Relaxed surfaces of Te2AsSb3 (P-3m1)

Miller indices refer to the conventional cell with roughly a = 8.4 Å, c = 17.9 Å. A slab's termination, or an adsorbate's site, needn't be the most stable one. Unless it was free, the lattice is the bulk crystal's, which may come from another functional.

A (0001) slab (6 As, 18 Sb and 12 Te atoms), relaxed in r2SCAN+D4 with the first 12 atoms held:
36
Lattice="8.4347 0 0 -4.2174 7.3047 0 0 0 29.5503" pbc="T T F"
As 0 0 12.289
Sb -2.021 3.703 12.435
Sb 2.021 3.703 12.435
Sb 0 7.204 12.435
Te 4.217 2.435 14.984
Te 0 2.528 15.09
Te -2.028 6.041 15.09
Te 2.028 6.041 15.09
As 0 4.87 16.654
Sb 2.129 1.229 16.758
Sb 6.305 1.229 16.758
Sb 4.217 4.846 16.758
Sb 4.217 0.138 7.115
Sb 2.228 3.583 7.115
Sb 6.206 3.583 7.115
As 0 0 7.283
Sb 0 2.383 8.61
As 4.217 2.435 8.566
Sb -2.154 6.113 8.61
Sb 2.154 6.113 8.61
Sb 2.049 1.183 10.941
Sb 6.386 1.183 10.941
Sb 4.217 4.939 10.941
As 0 4.87 11.028
Te 0 0 18.7
Te -2.094 3.661 18.684
Te 2.094 3.661 18.684
Te 0 7.288 18.684
As 4.217 2.435 20.697
Sb 0 2.461 20.652
Sb -2.086 6.074 20.652
Sb 2.086 6.074 20.652
Te 2.238 1.292 22.283
Te 6.196 1.292 22.283
Te 4.217 4.72 22.283
Te 0 4.87 22.396

A (01-12) slab (12 As, 36 Sb and 24 Te atoms), relaxed in r2SCAN+D4:
72
Lattice="8.4347 0 0 0 23.0424 0 0 0 25.5776" pbc="T T F"
Te 6.327 2.182 7.271
Te 6.153 20.888 7.535
Sb 8.149 22.955 7.529
As 4.094 22.542 7.845
Te 2.149 20.697 7.978
Sb 2.062 16.192 8.521
Sb 4.256 18.041 8.5
Sb 6.441 16.141 8.584
As 0.035 17.928 8.559
As 4.259 13.345 9.235
Sb 0.04 13.441 9.183
Te 4.251 8.781 9.375
Te 8.427 8.812 9.4
Sb 6.274 11.544 9.416
Sb 2.239 11.565 9.409
Sb 6.316 6.844 9.715
Sb 2.126 6.908 9.682
Sb 2.073 2.208 9.927
Sb 6.267 2.31 10.035
Te 4.172 4.478 10.111
Te 8.404 0.142 10.34
Te 0.038 4.452 10.316
Te 4.191 0.135 10.427
Sb 2.217 20.481 10.903
Sb 6.261 20.468 11.034
As 4.246 18.684 11.123
Sb 0.027 18.599 11.174
Sb 2.078 16.015 11.536
Sb 6.436 15.984 11.466
As 0.046 14.226 11.717
Sb 4.259 14.116 11.767
Te 2.205 11.303 12.248
Te 6.296 11.381 12.37
Sb 8.419 9.249 12.528
As 4.279 9.374 12.582
Te 6.348 6.941 12.801
Te 2.131 6.953 12.777
As 0.062 4.52 12.996
Sb 4.201 4.645 13.05
Te 2.079 2.513 13.208
Te 6.422 2.591 13.33
Sb 0.041 22.82 13.811
As 4.263 22.71 13.86
Sb 6.295 20.921 14.041
Sb 2.218 20.952 14.112
Sb 4.244 18.338 14.404
Sb 2.043 16.468 14.544
As 0.029 18.252 14.455
Sb 6.434 16.455 14.675
Te 4.187 13.752 15.238
Te 8.408 13.759 15.151
Te 4.256 9.442 15.262
Te 8.389 9.416 15.467
Sb 2.05 11.584 15.543
Sb 6.291 11.686 15.65
Sb 2.099 7.05 15.863
Sb 6.344 6.986 15.896
Sb 2.056 2.35 16.161
Sb 6.456 2.329 16.168
Te 0.034 5.113 16.203
Te 4.209 5.082 16.178
As 0.042 0.549 16.342
Sb 4.257 0.453 16.395
As 4.253 19.009 17.018
Sb 2.224 20.795 16.993
Sb 0.039 18.895 17.078
Sb 6.28 20.744 17.056
Te 6.366 16.239 17.6
As 8.312 14.395 17.733
Sb 3.932 13.981 18.048
Te 1.936 16.048 18.043
Te 2.11 11.712 18.307

A (01-11) slab (24 As, 72 Sb and 48 Te atoms), relaxed in r2SCAN+D4 with the first 52 atoms held:
144
Lattice="16.8694 0 0 -4.2174 19.2581 0 0 0 27.7976" pbc="T T F"
Sb 0 8.526 11.43
Sb 8.435 8.526 11.43
As 4.217 8.7 11.468
As 12.652 8.7 11.468
Sb -2.168 10.398 12.051
Sb 2.168 10.398 12.051
Sb 6.267 10.398 12.051
Sb 10.602 10.398 12.051
Sb 4.217 12.977 12.273
Sb 12.652 12.977 12.273
As 0 13.091 12.3
As 8.435 13.091 12.3
Sb -2.021 14.83 12.848
Sb 2.021 14.83 12.848
Sb 6.414 14.83 12.848
Sb 10.456 14.83 12.848
Te 0 17.733 12.928
Te 8.435 17.733 12.928
Te 4.217 17.67 13.054
Te 12.652 17.67 13.054
Sb 2.088 0.51 13.497
Sb 6.347 0.51 13.497
Sb 10.523 0.51 13.497
Sb 14.781 0.51 13.497
Te 0 2.771 13.899
Te 4.217 2.771 13.899
Te 8.435 2.771 13.899
Te 12.652 2.771 13.899
Sb 2.088 5.031 14.301
Sb 6.347 5.031 14.301
Sb 10.523 5.031 14.301
Sb 14.781 5.031 14.301
Te 0 7.13 14.743
Te 8.435 7.13 14.743
Te 4.217 7.067 14.87
Te 12.652 7.067 14.87
Sb 2.196 9.969 14.95
Sb 6.239 9.969 14.95
Sb 10.631 9.969 14.95
Sb 14.673 9.969 14.95
As 4.217 11.709 15.498
As 12.652 11.709 15.498
Sb 0 11.822 15.525
Sb 8.435 11.822 15.525
Sb -2.05 14.401 15.747
Sb 2.05 14.401 15.747
Sb 6.385 14.401 15.747
Sb 10.485 14.401 15.747
As 0 16.1 16.329
As 8.435 16.1 16.329
Sb 4.217 16.273 16.367
Sb 12.652 16.273 16.367
Te 12.706 18.7 7.121
Te 8.442 18.635 7.261
Sb 14.862 1.528 7.392
Sb 1.949 1.64 7.424
Sb 10.803 1.56 7.483
Sb 6.31 2.176 7.532
Te 0.06 3.628 7.745
Te 12.626 3.69 7.792
Te 4.216 3.999 7.897
Te 8.449 3.849 8.087
Sb 2.021 6.847 8.469
Sb 6.407 6.81 8.489
Sb 10.481 6.873 8.455
Sb 14.84 6.854 8.464
As -0.006 8.59 8.777
As 8.44 8.592 8.798
Sb 4.218 8.726 8.82
Sb 12.67 8.763 8.815
Sb -2.175 11.479 9.224
Sb 2.165 11.46 9.24
Sb 6.273 11.475 9.213
Sb 10.603 11.484 9.211
As 4.217 13.155 9.599
As 12.651 13.176 9.597
Sb -0.002 13.314 9.607
Sb 8.437 13.321 9.611
Te 10.493 16.055 9.615
Te 6.37 16.044 9.691
Te -2.022 16.069 9.72
Te 2.035 16.067 9.743
As 8.446 17.784 9.911
Sb 12.646 18.055 10.008
As -0.007 17.734 10.232
Sb 4.236 17.978 10.164
Te 14.829 1.243 10.449
Te 10.529 1.237 10.495
Te 2.056 1.271 10.467
Te 6.362 1.326 10.475
Sb 12.684 3.562 10.749
As -0.004 3.171 10.816
As 8.48 3.276 10.753
Sb 4.199 3.648 10.787
Te 14.873 5.539 11.062
Te 1.974 5.586 11.107
Te 10.468 5.564 11.063
Te 6.413 5.641 11.15
Te 2.197 19.161 16.648
Te 14.873 0.003 16.734
Te -2.245 19.217 16.691
Te 6.252 19.238 16.737
Sb 4.201 1.901 17.01
Sb 12.685 1.985 17.05
As 8.48 2.258 17.046
As 0.001 2.362 16.978
Te 6.361 4.216 17.323
Te 2.056 4.267 17.33
Te 10.528 4.304 17.304
Te 14.831 4.298 17.348
Sb 8.455 6.823 17.636
As 4.212 7.067 17.563
Sb -0.007 6.743 17.787
As 12.665 7.01 17.881
Te 2.192 8.733 18.068
Te 6.252 8.735 18.055
Te 10.59 8.75 18.11
Te 14.71 8.743 18.18
Sb 4.212 11.497 18.19
Sb 12.661 11.469 18.188
As 0 11.642 18.199
As 8.436 11.626 18.201
Sb -2.052 13.326 18.587
Sb 2.044 13.335 18.586
Sb 6.389 13.329 18.556
Sb 10.489 13.314 18.572
Sb 8.454 16.041 18.985
Sb -0.001 16.071 18.977
As 4.222 16.212 18.999
As 12.645 16.208 19.02
Sb 6.265 17.93 19.345
Sb 10.625 17.947 19.333
Sb -2.198 17.952 19.326
Sb 2.186 17.989 19.31
Te 8.448 1.691 19.712
Te 4.216 1.543 19.9
Te 12.626 1.854 20.006
Te 0.059 1.91 20.053
Sb 6.31 3.366 20.266
Sb 10.806 3.985 20.316
Sb 1.949 3.896 20.372
Sb 14.862 4.015 20.406
Te 12.665 6.164 20.539
Te 0.057 6.099 20.674

A (21-33) slab (30 As, 90 Sb and 60 Te atoms), relaxed in r2SCAN+D4 with the first 54 atoms held:
180
Lattice="19.7145 0 0 -1.8044 22.2431 0 0 0 26.8001" pbc="T T F"
Sb 9.581 11.906 11.943
Te 0.588 14.38 11.936
As 10.314 0.837 11.951
Sb 6.136 2.052 12.034
Te 1.552 3.324 12.044
As 5.122 13.209 12.04
Te 17.008 4.578 12.148
Sb 18.752 9.533 12.147
As 14.259 10.752 12.122
Te 16.106 15.7 12.148
Sb 13.46 21.866 12.149
As 17.952 20.647 12.175
Te 12.75 5.832 12.252
Sb 8.166 7.104 12.263
As 3.987 8.32 12.346
As 7.375 18.19 12.256
Te 11.909 17.02 12.361
Sb 2.916 19.494 12.353
Sb 8.642 15.993 13.247
Te -0.349 18.455 13.235
Sb 5.208 6.087 13.321
Te 0.519 7.208 13.331
Sb 18.769 2.33 13.362
Sb 14.353 3.587 13.413
Sb 9.506 4.736 13.351
Te 16.106 8.503 13.4
Sb 2.991 12.27 13.449
Sb 17.858 13.42 13.387
Sb 13.442 14.676 13.438
Sb 4.281 17.117 13.39
Te 15.204 19.625 13.4
Sb 6.412 22.132 13.41
Te 11.978 9.798 13.469
Sb 7.289 10.919 13.48
Sb 3.855 1.013 13.553
Te 11.041 20.794 13.565
Sb 7.777 19.755 14.447
Te -1.216 22.23 14.439
As 8.51 8.687 14.455
Sb 4.331 9.902 14.537
Te -0.253 11.174 14.548
As 3.318 21.059 14.544
As 12.455 18.602 14.625
Te 16.106 1.307 14.652
As 17.952 6.254 14.678
Sb 13.46 7.473 14.653
Te 15.204 12.428 14.652
Sb 16.947 17.383 14.651
As 7.375 3.797 14.76
Te 10.945 13.682 14.756
Sb 6.361 14.954 14.766
As 2.183 16.17 14.849
Te 11.909 2.627 14.865
Sb 2.916 5.101 14.857
Te 0.101 0.198 7.042
Te 14.63 12.544 7.143
Te 15.765 1.651 7.269
Sb 1.607 16.224 7.328
Sb 6.402 3.894 7.435
As 5.392 14.878 7.393
As 10.156 2.42 7.61
As 2.449 5.044 7.551
Sb 9.348 13.656 7.553
Sb 6.642 12.552 7.833
Sb 7.622 1.326 8.012
Te -0.005 4.283 7.979
Te -0.89 15.155 8.138
Te 3.761 2.815 8.152
Te 2.931 13.878 8.19
Sb -0.258 20.345 8.315
Sb 15.415 21.672 8.288
Sb 12 0.67 8.361
Sb 15.955 10.419 8.428
Sb 11.068 11.527 8.426
Te 13.428 16.395 8.424
Te 14.674 5.145 8.452
Sb 9.178 6.387 8.483
Sb 4.518 18.75 8.522
Sb 5.516 7.529 8.586
Sb 8.563 17.372 8.585
Sb 1.178 8.904 8.676
Sb 10.932 4.271 9.334
Te 18.361 7.954 9.432
Sb 14.822 14.174 9.417
Sb 0.926 1.835 9.475
As 15.621 2.963 9.515
Sb 5.9 16.427 9.542
As 6.749 5.404 9.634
As 0.208 13.175 9.629
As 9.911 15.297 9.555
Te 1.916 17.878 9.624
Te 17.248 19.087 9.588
Te 12.813 20.315 9.681
Te 2.742 6.646 9.779
Te 13.73 9.231 9.824
As 9.087 10.383 9.795
Sb 8.118 21.531 9.778
As 5.793 0.499 9.878
Sb 4.78 11.645 9.888
Sb 10.276 8.074 10.541
Sb 14.141 17.994 10.718
Sb 9.411 19.091 10.74
Te 0.517 21.694 10.722
Te 17.973 0.689 10.801
Te 13.445 1.885 10.833
Sb -0.028 5.598 10.844
Sb 15.185 6.731 10.838
Te 16.863 11.787 10.826
Sb -0.931 16.838 10.79
Sb 5.15 20.471 10.781
Sb 6.064 9.217 10.865
Te 1.581 10.57 10.895
Te 12.626 12.913 10.915
Sb 8.985 3.05 11.082
Sb 4.572 4.308 11.149
Sb 7.997 14.218 11.076
Sb 3.634 15.329 11.194
Sb 8.894 1.695 15.578
Sb 4.504 2.776 15.73
Sb 7.929 12.691 15.668
Sb 3.527 13.972 15.708
Te 10.071 17.562 15.844
Te -0.198 4.086 15.867
Sb 6.439 7.783 15.932
Sb 13.438 0.309 15.969
Te 15.299 5.222 15.975
Sb 17.126 10.14 16.006
Sb 12.567 11.318 15.971
Te -0.883 15.124 15.96
Te 14.273 16.293 15.975
Sb 5.541 18.794 16.034
Sb 16.143 21.356 16.025
Te 11.058 6.37 16.139
Sb 1.324 20.183 16.111
Sb 2.185 8.917 16.22
Sb 7.742 5.36 16.911
As 6.693 16.516 16.92
As 3.42 6.64 16.994
Te 18.457 7.738 16.961
Sb 2.592 17.717 17.018
As 5.697 11.646 17.131
Te 8.905 21.483 17.078
Te 9.645 10.287 17.185
Sb 11.47 15.082 17.204
Te 17.488 18.924 17.216
Sb 6.697 0.568 17.306
As 2.651 1.692 17.313
Te 14.101 9.109 17.295
As 16.694 13.958 17.256
Te 12.959 20.117 17.264
Sb 17.294 2.883 17.398
As 12.443 4.049 17.359
Sb 1.556 12.751 17.431
Sb 10.474 19.192 18.109
Sb 7.015 9.551 18.185
Te 18.7 0.648 18.343
Sb 3.279 10.623 18.275
Sb 6.197 20.45 18.304
Sb 2.232 21.869 18.256
Sb 1.49 5.462 18.391
Te 17.643 11.804 18.365
Sb 0.489 16.363 18.434
Sb 15.233 17.599 18.42
Sb 15.904 6.488 18.513
Sb 11.862 7.767 18.479
Te 9.774 3.219 18.57
Te 8.665 14.196 18.646
Te 13.616 1.852 18.664
Te 12.389 12.745 18.776
Sb 4.839 15.722 18.78
Sb 5.969 4.415 19.009
As 2.317 14.593 19.177
Sb 3.243 3.37 19.277
As 9.931 11.938 19.278
Sb 6.041 13.143 19.344
As 7.237 2.112 19.422
Sb 11.107 0.903 19.459
Te 16.548 15.347 19.466
Te 13.274 5.579 19.605
Te 17.463 4.441 19.709

A (11-20) slab (18 As, 54 Sb and 36 Te atoms), relaxed in r2SCAN+D4:
108
Lattice="14.6093 0 0 0 17.819 0 0 0 26.9321" pbc="T T F"
Te 6.084 14.462 6.805
Te 8.772 3.291 7.047
Te 3.601 17.535 7.068
Sb 6.371 1.664 7.168
Sb 8.469 15.787 7.195
Sb 10.901 6.264 7.48
Sb 3.729 11.715 7.527
Sb 13.216 7.932 7.644
Sb 1.431 10.004 7.65
Te 2.535 14.01 8.69
As 4.635 15.701 8.677
Te 5.008 3.38 8.934
Te 12.095 4.044 8.905
Sb 2.407 7.535 8.932
Sb 12.234 10.373 8.941
Sb 2.654 1.54 9.078
Te 9.648 14.198 9.223
Te 7.414 17.782 9.243
As 9.885 2.623 9.269
Sb 7.43 6.155 9.308
Te 14.587 17.783 9.268
As 14.584 6.483 9.382
As 0.063 11.42 9.409
Sb 7.158 11.709 9.445
Sb 12.02 16.102 9.378
As 9.702 7.533 9.477
As 4.894 10.356 9.499
Sb 13.543 2.023 11.231
Te 8.437 3.993 11.172
Te 6.046 13.908 11.178
Te 13.232 14.329 11.159
Te 3.699 0.032 11.28
Sb 6.121 1.789 11.34
Sb 1.009 15.973 11.288
Te 1.347 3.558 11.357
Sb 10.985 6.191 11.418
Sb 3.55 6.386 11.394
Sb 6.152 7.662 11.409
Sb 13.44 7.798 11.43
Sb 1.158 10.026 11.421
Sb 8.441 10.071 11.437
Sb 11.039 11.357 11.433
Sb 8.337 15.692 11.429
Sb 3.61 11.649 11.452
Te 10.901 17.751 11.55
Te 7.249 0.003 13.466
Te 14.533 0.005 13.466
As 2.504 2.251 13.466
Sb 9.764 2.318 13.466
Te 4.763 3.697 13.466
Te 12.243 3.67 13.466
Sb 0.142 6.242 13.466
As 7.304 6.333 13.466
As 2.448 7.706 13.466
Sb 9.662 7.723 13.466
As 12.146 9.994 13.466
Sb 4.93 10.064 13.466
As 7.303 11.431 13.466
Sb 14.405 11.514 13.466
Te 2.348 14.099 13.466
Te 9.82 14.178 13.466
Sb 4.778 15.457 13.466
As 11.989 16.15 13.466
Te 10.901 17.751 15.382
Sb 10.985 6.191 15.514
Sb 3.55 6.386 15.538
Sb 6.152 7.662 15.523
Sb 13.44 7.798 15.502
Sb 1.158 10.026 15.511
Sb 8.441 10.071 15.495
Sb 11.039 11.357 15.499
Sb 3.61 11.649 15.48
Sb 8.337 15.692 15.503
Sb 6.121 1.789 15.592
Te 1.347 3.558 15.575
Sb 1.009 15.973 15.644
Te 3.699 0.032 15.652
Sb 13.543 2.023 15.701
Te 8.437 3.993 15.761
Te 6.046 13.908 15.754
Te 13.232 14.329 15.773
As 4.894 10.356 17.433
As 9.702 7.533 17.455
As 0.063 11.42 17.523
Sb 7.158 11.709 17.487
Sb 7.43 6.155 17.624
As 14.584 6.483 17.55
Sb 12.02 16.102 17.554
As 9.885 2.623 17.663
Te 9.648 14.198 17.709
Te 7.414 17.782 17.689
Te 14.587 17.783 17.664
Sb 2.654 1.54 17.854
Te 5.008 3.38 17.998
Te 12.095 4.044 18.027
Sb 2.407 7.535 18
Sb 12.234 10.373 17.991
Te 2.535 14.01 18.242
As 4.635 15.701 18.255
Sb 13.216 7.932 19.288
Sb 1.431 10.004 19.282
Sb 3.729 11.715 19.405
Sb 10.901 6.264 19.452
Sb 8.469 15.787 19.737
Sb 6.371 1.664 19.764
Te 8.772 3.291 19.885
Te 3.601 17.535 19.864
Te 6.084 14.462 20.127

A (02-23) slab (24 As, 72 Sb and 48 Te atoms), relaxed in r2SCAN+D4 with the first 36 atoms held:
144
Lattice="8.4347 0 0 -4.2174 41.8365 0 0 0 27.1342" pbc="T T F"
Sb 0 9.107 13.372
As 4.217 9.285 13.382
Te 0 18.435 13.362
Sb 4.217 13.636 13.484
As 0 13.752 13.493
Te 4.217 18.393 13.497
Sb -2.021 30.105 13.501
Sb 2.021 30.105 13.501
Te -2.028 39.426 13.482
Te 2.028 39.426 13.482
Te 2.109 1.913 13.627
Te 6.326 1.913 13.627
Sb 4.217 4.19 13.628
As 0 4.291 13.594
Sb 2.129 20.536 13.595
Sb 6.305 20.536 13.595
Te 0 22.831 13.627
Te 4.217 22.831 13.627
Sb -2.168 34.608 13.571
Sb 2.168 34.608 13.571
Sb 4.217 41.473 13.626
Sb 2.168 11.055 13.682
Sb 6.267 11.055 13.682
Sb -2.129 25.127 13.658
Sb 2.129 25.127 13.658
As 0 41.372 13.66
Te 2.028 6.237 13.772
Te 6.407 6.237 13.772
Sb 2.021 15.558 13.752
Sb 6.414 15.558 13.752
Te 4.217 27.27 13.756
As 0 31.91 13.761
Sb 4.217 32.027 13.769
Te 0 27.228 13.891
As 4.217 36.378 13.872
Sb 0 36.555 13.882
Te -0.001 14.03 7.321
Te 4.217 14.07 7.314
Sb 2.102 15.968 7.447
Sb 6.332 15.968 7.448
Te 4.217 18.625 7.392
Sb -2.104 20.907 7.398
Sb 2.103 20.907 7.398
Te 0 18.597 7.53
Te 0 23.041 7.463
Te 4.217 22.983 7.587
Sb -2.201 25.988 7.567
Sb 2.2 25.987 7.567
Sb -2.047 30.802 7.566
Sb 2.045 30.802 7.566
As 4.217 27.787 7.72
Sb 0 27.904 7.725
As -0.001 32.509 7.866
Sb 4.217 32.68 7.911
As 0 18.182 10.22
Sb 4.217 18.496 10.28
Te -2.219 25.199 10.344
Te 2.218 25.198 10.344
Te 4.217 37.22 10.296
Te 2.055 16.331 10.391
Te 6.378 16.331 10.391
Te 2.133 20.851 10.39
Te 6.301 20.851 10.39
As 4.217 22.94 10.352
Sb -0.001 23.233 10.375
Sb 4.217 28.118 10.353
As 0 28.246 10.359
Sb -2.035 30.041 10.423
Sb 2.035 30.042 10.423
Sb -2.099 39.118 10.376
Sb 2.098 39.118 10.376
Te 0 37.185 10.45
Sb 0 32.64 10.588
As 4.216 32.721 10.636
Sb -2.205 34.494 10.601
Sb 2.204 34.495 10.602
Sb 2.102 2.04 10.669
Sb 6.333 2.041 10.669
Te 4.218 4.168 10.687
Sb 2.173 11.622 10.741
Sb 6.262 11.622 10.741
Te 4.218 41.585 10.728
Te 0 4.134 10.777
As 0 8.704 10.778
Sb 4.218 8.853 10.774
As 4.218 13.361 10.814
Sb 0 13.52 10.785
Sb 2.037 6.917 10.882
Sb 6.398 6.917 10.882
Te 0 41.611 10.99
As 4.217 23.032 16.547
As 0 27.703 16.54
Sb 0 32.195 16.467
As 4.217 32.331 16.464
Sb 4.217 36.756 16.483
As 0 36.975 16.493
Sb -2.045 38.712 16.453
Sb 2.044 38.712 16.454
Te -2.186 24.86 16.562
Te 2.186 24.86 16.562
Sb 4.217 27.394 16.641
Te 2.192 20.581 16.662
Te 6.243 20.581 16.662
Te -2.037 29.412 16.738
Te 2.037 29.413 16.738
Sb -2.176 34.036 16.679
Sb 2.176 34.035 16.679
Sb 2.192 11.199 16.795
Sb 6.244 11.199 16.795
As 4.218 12.998 16.815
Sb 0 13.125 16.791
Sb 2.029 15.775 16.802
Sb 6.407 15.775 16.802
As 0.001 17.591 16.786
Sb 4.218 17.719 16.78
Sb 0 22.512 16.77
Sb 2.126 1.459 16.878
Sb 6.309 1.459 16.878
Te 0 3.943 16.863
Te 0 8.401 16.915
Te 4.218 8.41 16.899
Te 4.217 41.272 16.902
Te 4.218 3.932 16.966
Sb 2.102 6.194 17.102
Sb 6.333 6.194 17.102
Te 0 41.283 17.069
Sb 0.001 18.004 19.431
As 4.218 18.158 19.431
Sb 4.218 13.356 19.518
As 0 13.458 19.498
Sb 2.194 19.914 19.49
Sb 6.242 19.914 19.491
As 4.218 8.704 19.568
As 0.001 3.617 19.699
Te 1.967 1.776 19.77
Te 6.469 1.777 19.77
Sb 0 8.596 19.759
Te 2.215 10.547 19.849
Te 6.22 10.548 19.849
Sb 2.029 15.191 19.762
Sb 6.407 15.191 19.762
Sb 4.218 3.848 19.937
Te 2.112 6.11 19.914
Te 6.324 6.11 19.914

A (01-11) slab (24 As, 72 Sb and 48 Te atoms), relaxed in r2SCAN+D4 with the first 52 atoms held:
144
Lattice="8.4347 0 0 0 38.5163 0 0 0 27.7976" pbc="T T F"
Sb 0 8.526 11.43
Sb 4.217 27.784 11.43
As 4.217 8.7 11.468
As 0 27.958 11.468
Sb 2.168 10.398 12.051
Sb 6.267 10.398 12.051
Sb 2.05 29.657 12.051
Sb 6.385 29.657 12.051
Sb 4.217 12.977 12.273
As 0 13.091 12.3
Sb 0 32.235 12.273
As 4.217 32.349 12.3
Sb 2.021 14.83 12.848
Sb 6.414 14.83 12.848
Sb 2.196 34.089 12.848
Sb 6.239 34.089 12.848
Te 0 17.733 12.928
Te 4.217 36.991 12.928
Te 4.217 17.67 13.054
Te 0 36.928 13.054
Sb 2.088 0.51 13.497
Sb 6.347 0.51 13.497
Sb 2.129 19.768 13.497
Sb 6.305 19.768 13.497
Te 0 2.771 13.899
Te 4.217 2.771 13.899
Te 0 22.029 13.899
Te 4.217 22.029 13.899
Sb 2.088 5.031 14.301
Sb 6.347 5.031 14.301
Sb 2.129 24.289 14.301
Sb 6.305 24.289 14.301
Te 0 7.13 14.743
Te 4.217 26.388 14.743
Te 4.217 7.067 14.87
Sb 2.196 9.969 14.95
Sb 6.239 9.969 14.95
Te 0 26.325 14.87
Sb 2.021 29.227 14.95
Sb 6.414 29.227 14.95
As 4.217 11.709 15.498
Sb 0 11.822 15.525
As 0 30.967 15.498
Sb 4.217 31.081 15.525
Sb 2.05 14.401 15.747
Sb 6.385 14.401 15.747
Sb 2.168 33.659 15.747
Sb 6.267 33.659 15.747
As 0 16.1 16.329
As 4.217 35.358 16.329
Sb 4.217 16.273 16.367
Sb 0 35.531 16.367
Te 0 38.03 7.141
Te 4.217 38.05 7.237
Sb 2.111 1.59 7.491
Sb 6.324 1.59 7.491
Sb 2.157 21.391 7.652
Sb 6.278 21.391 7.652
Te 4.217 23.318 7.722
Te 0 23.272 7.817
Te 4.217 3.934 7.854
Te 0 4.007 8.005
Sb 2.017 6.9 8.327
Sb 6.418 6.9 8.327
Sb 2.173 26.095 8.513
Sb 6.262 26.095 8.513
As 0 8.663 8.789
Sb 4.217 8.767 8.818
As 4.217 27.81 8.769
Sb 0 28.003 8.807
Sb 2.177 11.49 9.203
Sb 6.258 11.49 9.203
Sb 2.048 30.747 9.217
Sb 6.387 30.747 9.217
As 4.217 13.187 9.61
Sb 0 13.312 9.624
As 0 32.439 9.589
Sb 4.217 32.595 9.6
Te 2.222 35.406 9.644
Te 6.213 35.406 9.644
Te 2.029 16.092 9.714
Te 6.406 16.092 9.714
Sb 0 37.275 9.962
As 4.217 37.268 9.968
Sb 4.217 18.006 10.135
As 0 17.774 10.228
Te 2.089 1.279 10.377
Te 6.346 1.279 10.377
Te 2.173 20.609 10.519
Te 6.262 20.609 10.519
Sb 4.217 3.443 10.573
As 0 4.004 10.579
Te 2.086 5.789 11
Te 6.348 5.789 11
Sb 0 22.785 10.998
As 4.217 22.654 11.163
Te 2.2 24.852 11.271
Te 6.235 24.852 11.271
Te 2.017 38.464 16.527
Te 6.417 38.464 16.527
As 0 2.146 16.634
Sb 4.217 2.014 16.799
Te 2.131 19.01 16.797
Te 6.304 19.01 16.797
As 4.217 20.795 17.219
Sb 0 21.356 17.225
Te 2.044 4.191 17.278
Te 6.39 4.191 17.278
Te 2.129 23.521 17.421
Te 6.306 23.521 17.421
As 4.217 7.026 17.569
Sb 0 6.794 17.662
As 0 26.048 17.829
Sb 4.217 26.041 17.835
Te 2.189 8.708 18.083
Te 6.246 8.708 18.083
Sb 4.217 11.487 18.174
As 0 11.612 18.188
Te 1.995 27.91 18.154
Te 6.439 27.91 18.154
Sb 0 30.72 18.197
As 4.217 30.877 18.209
Sb 2.04 13.31 18.594
Sb 6.394 13.31 18.594
Sb 2.17 32.569 18.58
Sb 6.265 32.569 18.58
Sb 0 16.032 18.979
As 4.217 16.136 19.009
Sb 4.217 35.313 18.99
As 0 35.506 19.029
Sb 2.045 37.22 19.285
Sb 6.39 37.22 19.285
Sb 2.2 17.9 19.471
Sb 6.234 17.9 19.471
Te 4.217 20.793 19.792
Te 0 20.865 19.944
Te 4.217 1.527 19.98
Te 0 1.481 20.076
Sb 2.06 3.409 20.146
Sb 6.375 3.409 20.146
Sb 2.107 23.209 20.306
Sb 6.328 23.209 20.306
Te 0 25.266 20.561
Te 4.217 25.286 20.656

A (01-11) slab (12 As, 36 Sb and 24 Te atoms), relaxed in r2SCAN+D4 with the first 26 atoms held:
72
Lattice="8.4347 0 0 -4.2174 19.2581 0 0 0 27.7976" pbc="T T F"
Te 2.028 5.629 11.763
Te 6.407 5.629 11.763
Sb 0 8.526 11.832
As 4.217 8.7 11.87
Sb -2.168 10.398 12.453
Sb 2.168 10.398 12.453
Sb 4.217 12.977 12.675
As 0 13.091 12.702
Sb -2.021 14.83 13.25
Sb 2.021 14.83 13.25
Te 0 17.733 13.33
Te 4.217 17.67 13.456
Sb 2.088 0.51 13.899
Sb 6.347 0.51 13.899
Te 0 2.771 14.301
Te 4.217 2.771 14.301
Sb 2.088 5.031 14.703
Sb 6.347 5.031 14.703
Te 0 7.13 15.145
Te 4.217 7.067 15.272
Sb 2.196 9.969 15.352
Sb 6.239 9.969 15.352
As 4.217 11.709 15.9
Sb 0 11.822 15.927
Sb -2.05 14.401 16.149
Sb 2.05 14.401 16.149
Sb 2.035 17.112 7.164
Te 4.206 18.826 7.436
Te -0.02 18.917 7.422
Sb 6.269 1.821 7.882
Sb 2.071 2.274 7.976
Te 4.246 4.051 8.242
Te -0.063 4 8.509
Sb 2.053 6.784 8.982
Sb 6.386 6.844 8.996
As 0.014 8.548 9.204
Sb 4.206 8.732 9.235
Sb -2.178 11.473 9.569
Sb 2.166 11.482 9.596
As 4.217 13.156 9.986
Sb -0.016 13.302 10
Te -2.024 16.195 10.077
Te 2.04 16.21 10.102
Sb 4.307 18.184 10.452
As -0.055 17.899 10.564
Te 6.36 1.357 10.847
Te 2.069 1.359 10.888
As -0.061 3.35 11.319
Sb 4.232 3.63 11.325
As 0.003 16.162 16.5
Sb 4.226 16.319 16.586
Te -2.197 19.155 17.049
Te 2.23 19.222 17.177
Sb 4.193 1.851 17.48
As -0.087 2.337 17.498
Te 6.376 4.255 17.584
Te 2.088 4.256 17.772
Sb -0.027 6.756 18.02
As 4.195 7.058 17.977
Te 2.171 8.719 18.466
Te 6.246 8.702 18.475
Sb 4.227 11.527 18.595
As 0.022 11.669 18.614
Sb -2.02 13.331 19.087
Sb 2.064 13.354 19.053
Sb -0.014 16.084 19.165
As 4.24 16.199 19.246
Sb -2.192 17.961 19.678
Sb 2.205 17.877 19.758
Te -0.124 1.908 20.147
Te 4.244 1.679 20.304
Sb 2.112 3.448 20.661
